Relaxed structures: CaSi on InAs(110)

The contact is strained to fit the semiconductor's face, in one or more orientations, and the learned potential PET-MAD chose the terminations. DFT then relaxed each cell, with the semiconductor's middle held.

A periodic cell with two interfaces (As50Ca37In44Si24), relaxed in r2SCAN:
155
Lattice="8.6379 0 0 0 12.2159 0 4.1695 0.5933 39.2276" pbc="T T T"
As 2.16 1.527 1.08
As 6.478 1.527 1.08
In 4.319 6.108 1.08
In 8.638 6.108 1.08
As 2.16 7.635 1.08
As 6.478 7.635 1.08
In 4.319 12.216 1.08
In 8.638 12.216 1.08
In 2.16 3.054 3.239
In 6.478 3.054 3.239
As 4.319 4.581 3.239
As 8.638 4.581 3.239
In 2.16 9.162 3.239
In 6.478 9.162 3.239
As 4.319 10.689 3.239
As 8.638 10.689 3.239
As 2.16 1.527 5.399
As 6.478 1.527 5.399
In 4.319 6.108 5.399
In 8.638 6.108 5.399
As 2.16 7.635 5.399
As 6.478 7.635 5.399
In 4.319 12.216 5.399
In 8.638 12.216 5.399
In 2.142 3.086 7.544
In 6.491 3.084 7.545
In 2.178 9.148 7.53
In 6.452 9.148 7.53
As 8.634 10.648 7.537
As 4.317 4.64 7.579
As 4.315 10.719 7.575
As 8.635 4.629 7.677
As 2.181 7.766 9.683
As 6.449 7.766 9.683
As 2.066 1.522 9.803
As 6.561 1.52 9.803
In 8.634 6.356 9.812
In 4.315 6.252 9.887
In 8.633 11.837 9.892
In 4.313 11.921 9.951
In 4.314 3.201 10.538
In 8.632 2.755 11.427
As 4.313 10.676 12.328
Ca 2.116 8.634 12.43
Ca 6.51 8.634 12.431
As 8.633 10.863 12.395
As 8.633 6.314 12.594
Ca 2.299 0.491 12.733
Ca 6.329 0.49 12.733
As 4.312 6.688 12.729
Ca 2.344 4.678 13.01
Ca 6.282 4.68 13.009
As 4.315 2.511 13.073
Ca 8.631 10.731 15.348
Ca 8.631 6.652 15.421
Ca 4.311 10.72 15.354
Ca 8.632 2.578 15.458
Ca 4.311 6.689 15.517
Ca 4.311 2.568 15.731
Si 2.133 0.52 16.294
Si 6.493 0.52 16.289
Si 2.131 4.608 16.33
Si 6.492 4.608 16.328
Si 2.138 8.715 16.279
Si 6.483 8.715 16.275
Si 6.518 2.55 17.748
Si 2.128 6.679 17.715
Si 6.493 6.679 17.71
Si 2.136 10.717 17.716
Si 6.486 10.718 17.711
Si 2.106 2.553 17.753
Ca 4.312 0.496 18.503
Ca 8.63 0.503 18.506
Ca 4.312 4.642 18.48
Ca 8.63 4.63 18.492
Ca 4.312 8.71 18.466
Ca 8.629 8.707 18.484
Ca 6.479 2.541 20.853
Ca 10.785 2.539 20.859
Ca 6.47 6.696 20.855
Ca 10.778 6.696 20.864
Ca 6.472 10.705 20.925
Ca 10.782 10.699 20.93
Si 4.325 4.681 21.529
Si 4.307 0.468 21.649
Si 8.606 4.648 21.575
Si 4.317 8.671 21.633
Si 8.631 0.487 21.703
Si 8.608 8.715 21.719
Si 4.324 2.682 22.885
Si 8.637 2.582 22.978
Si 4.326 6.631 23.075
Si 8.609 6.641 23.067
Si 4.311 10.625 23.107
Si 8.63 10.728 23.196
Ca 10.761 4.643 23.676
Ca 6.511 4.618 23.779
Ca 6.403 0.594 23.898
Ca 10.775 8.607 23.902
Ca 10.892 0.583 23.968
Ca 6.458 8.645 23.961
In 4.283 3.192 25.536
In 8.68 2.29 25.776
As 4.429 0.709 26.066
Ca 4.201 10.288 26.434
Ca 8.636 10.71 26.44
As 10.605 4.17 26.505
Ca 4.229 6.339 26.505
Ca 8.57 6.347 26.538
As 6.595 3.937 26.764
As 10.65 8.473 26.855
As 6.448 8.579 27.139
In 10.877 1.007 27.879
Ca 6.032 1.176 28.434
Ca 8.87 8.583 29.238
As 8.445 11.625 29.22
In 10.782 3.657 29.328
Ca 3.76 8.434 29.261
As 4.13 5.483 29.445
As 8.775 5.513 29.475
As 3.93 11.358 29.472
In 6.468 4.338 29.568
In 6.277 10.242 29.583
As 6.323 2.247 31.47
In 8.505 0.633 31.614
As 6.343 8.301 31.576
As 10.658 8.349 31.627
In 4.116 0.626 31.671
As 10.637 2.208 31.655
In 4.129 6.7 31.8
In 8.575 6.715 31.803
In 6.329 3.647 33.829
In 10.648 3.647 33.829
As 4.169 5.174 33.829
As 8.488 5.174 33.829
In 6.329 9.755 33.829
In 10.648 9.755 33.829
As 4.169 11.282 33.829
As 8.488 11.282 33.829
In 4.169 0.593 35.988
In 8.488 0.593 35.988
As 6.329 2.12 35.988
As 10.648 2.12 35.988
In 4.169 6.701 35.988
In 8.488 6.701 35.988
As 6.329 8.228 35.988
As 10.648 8.228 35.988
In 6.329 3.647 38.148
In 10.648 3.647 38.148
As 4.169 5.174 38.148
As 8.488 5.174 38.148
In 6.329 9.755 38.148
In 10.648 9.755 38.148
As 4.169 11.282 38.148
As 8.488 11.282 38.148

A periodic cell with two interfaces (As52Ca38In50Si24), relaxed in r2SCAN:
164
Lattice="4.319 6.1079 0 -12.9569 6.1079 0 -4.365 2.2606 41.8343" pbc="T T T"
As -2.159 1.527 1.08
In -8.638 6.108 1.08
In -4.319 6.108 1.08
In 0 6.108 1.08
As -10.797 7.635 1.08
As -6.478 7.635 1.08
As -2.16 7.635 1.08
In -8.638 12.216 1.08
In -2.16 3.054 3.239
As -8.638 4.581 3.239
As -4.319 4.581 3.239
As 0 4.581 3.239
In -10.797 9.162 3.239
In -6.478 9.162 3.239
In -2.159 9.162 3.239
As -8.638 10.689 3.239
As -2.16 1.527 5.399
In -8.638 6.108 5.399
In -4.319 6.108 5.399
In 0 6.108 5.399
As -10.797 7.635 5.399
As -6.478 7.635 5.399
As -2.159 7.635 5.399
In -8.638 12.216 5.399
In -2.12 3.09 7.436
In -10.825 9.242 7.448
In -6.335 3.056 7.456
As -8.587 4.554 7.528
As -4.25 4.706 7.62
In -6.458 9.14 7.646
As -8.632 10.765 7.615
As 0.009 4.738 7.712
In -8.724 6.312 9.485
Ca -2.194 5.359 9.708
In -12.978 6.388 9.687
As -10.777 7.843 9.719
As -2.336 8.183 9.837
As -1.945 2.159 9.916
As -6.595 7.806 9.915
Ca -5.976 4.897 10.051
Ca 1.27 4.455 10.645
In -0.025 8.123 11.198
Ca -8.669 8.674 11.9
As -9.171 11.457 12.063
As -8.142 5.335 12.213
As -1.311 5.803 12.504
In -5.881 6.937 12.571
Ca -3.037 8.438 12.626
Ca -10.905 6.146 12.688
Ca -1.316 2.149 12.847
In -3.965 4.619 12.87
As -11.465 8.968 13.028
In 1.015 5.481 13.773
Ca -4.248 2.239 15.205
Ca -7.883 5.443 15.204
Ca -9.284 11.332 15.28
Ca -2.091 5.297 15.361
Ca -5.754 8.481 15.397
Ca -11.481 8.423 15.692
Si -2.82 8.432 16.027
Si -5.028 5.342 16.131
Si -1.43 2.27 16.218
Si -10.745 5.371 16.207
Si -8.571 8.418 16.299
Si 0.748 5.293 16.464
Si -3.904 6.899 17.545
Si -6.076 3.786 17.595
Si -9.66 6.864 17.735
Si -7.496 9.968 17.74
Si -0.364 3.71 17.841
Si 1.842 6.907 17.779
Ca -3.239 3.817 18.408
Ca -6.76 6.853 18.39
Ca -1.06 6.896 18.404
Ca -4.601 9.924 18.384
Ca -12.553 6.84 18.489
Ca -10.391 9.958 18.511
Ca -6.033 3.747 20.781
Ca -3.904 6.817 20.809
Ca -9.611 6.893 20.85
Ca 1.849 6.921 20.822
Ca -0.35 3.892 20.858
Ca -7.515 9.848 20.882
Si -6.753 6.825 21.459
Si -4.64 9.792 21.469
Si -3.202 3.769 21.613
Si -1.036 6.893 21.558
Si -12.522 7.057 21.604
Si -10.46 10.071 21.639
Si -7.733 5.177 22.821
Si -2.154 5.374 23.012
Si -5.799 8.335 23.044
Si -9.121 11.49 22.974
Si -4.299 2.259 23.122
Si -11.324 8.436 23.168
Ca -10.602 5.353 23.602
Ca -14.334 8.393 23.816
Ca -2.914 8.438 23.853
Ca -12.166 11.457 23.961
Ca -4.951 5.363 24.165
Ca -8.529 9.03 24.506
As -9.655 12.025 25.297
In -8.016 5.957 25.427
In -1.991 4.56 25.751
Ca -4.438 2.293 26.284
Ca -11.451 7.656 26.284
As -6.031 10.945 26.303
As -3.009 6.991 26.365
Ca -5.819 8.097 26.722
As -6.11 4.787 27.035
As -8.747 8.071 27.453
Ca -8.465 10.926 27.87
In -0.282 5.599 27.979
In -2.563 8.666 28.354
Ca -8.74 5.415 28.63
Ca -4.07 5.739 28.951
In -12.516 8.352 29.444
As -1.878 3.979 29.606
Ca -11.072 13.288 29.791
As -10.75 10.337 29.853
In -8.694 8.626 30.13
As -6.551 10.162 30.089
In -4.971 2.995 30.49
In -4.266 8.913 30.603
In -6.749 4.942 31.883
In -2.147 5.287 31.974
As -4.485 6.697 32.048
As -13.105 7.056 32.014
As -8.682 6.867 32.088
As -0.048 6.935 32.106
In -10.981 5.5 32.233
In -10.821 11.387 32.307
As -2.241 3.853 34.231
In -4.348 8.305 34.228
In -4.388 2.293 34.305
As -6.555 3.797 34.282
In -13.087 8.389 34.276
In -8.604 8.375 34.276
As -6.481 9.93 34.279
As -10.841 9.817 34.358
In -10.843 5.315 36.436
In -6.524 5.315 36.436
In -2.205 5.315 36.436
As -13.003 6.842 36.436
As -8.684 6.842 36.436
As -4.365 6.842 36.436
In -10.843 11.422 36.436
As -13.003 12.949 36.436
In -4.365 2.261 38.595
As -6.524 3.788 38.595
In -13.003 8.368 38.595
In -8.684 8.368 38.595
In -4.365 8.368 38.595
As -15.162 9.895 38.595
As -10.843 9.895 38.595
As -6.524 9.895 38.595
In -10.843 5.315 40.755
In -6.524 5.315 40.755
In -2.205 5.315 40.755
As -13.003 6.842 40.755
As -8.684 6.842 40.755
As -4.365 6.842 40.755
In -10.843 11.422 40.755
As -13.003 12.949 40.755
